Relaxed point defects in CaAg2Zn3 (P6/mmm)

Each is one defect in a periodic cell, named by the atoms that it adds and removes. Nearby atoms may have rearranged, and its site needn't be the most stable one. Unless it was free, the lattice is the bulk crystal's, which may come from another functional.

One Ca vacancy (Ag16Ca7Zn24), relaxed in PBEsol:
47
Lattice="-2.6613 4.6094 -8.7959 2.6613 -4.6094 -8.7959 -5.3225 -9.2189 0" pbc="T T T"
Zn -3.962 -6.87 -15.389
Zn -1.361 -2.349 -15.389
Ag -2.668 -7.686 -13.188
Ag -5.326 -6.148 -13.194
Ca -2.661 -4.609 -13.194
Ag 0.003 -3.071 -13.194
Ag -2.654 -1.532 -13.188
Ca 0 0 -13.179
Zn -2.65 -9.22 -10.974
Zn -3.987 -6.904 -10.974
Zn -1.328 -6.913 -10.976
Zn -5.269 -4.605 -10.998
Zn -0.053 -4.614 -10.998
Zn -3.994 -2.306 -10.976
Zn -1.335 -2.315 -10.974
Zn 1.309 -2.267 -10.995
Zn -2.672 0.001 -10.974
Zn -1.309 2.267 -10.995
Ag -2.66 -10.855 -8.796
Ag -2.665 -7.685 -8.796
Ag -5.408 -6.096 -8.796
Ag 0.09 -6.094 -8.796
Ca -2.661 -4.609 -8.796
Ag -5.412 -3.125 -8.796
Ag 0.086 -3.123 -8.796
Ag -2.657 -1.534 -8.796
Ca 0 0 -8.796
Ag -2.662 1.636 -8.796
Zn -2.65 -9.22 -6.618
Zn -3.987 -6.904 -6.618
Zn -1.328 -6.913 -6.615
Zn -5.269 -4.605 -6.593
Zn -0.053 -4.614 -6.593
Zn -3.994 -2.306 -6.615
Zn -1.335 -2.315 -6.618
Zn 1.309 -2.267 -6.596
Zn -2.672 0.001 -6.618
Zn -1.309 2.267 -6.596
Ag -2.668 -7.686 -4.404
Ag -5.326 -6.148 -4.398
Ca -2.661 -4.609 -4.398
Ag 0.003 -3.071 -4.398
Ag -2.654 -1.532 -4.404
Ca 0 0 -4.413
Zn -3.962 -6.87 -2.202
Zn -1.361 -2.349 -2.202
Ca -2.661 -4.609 0
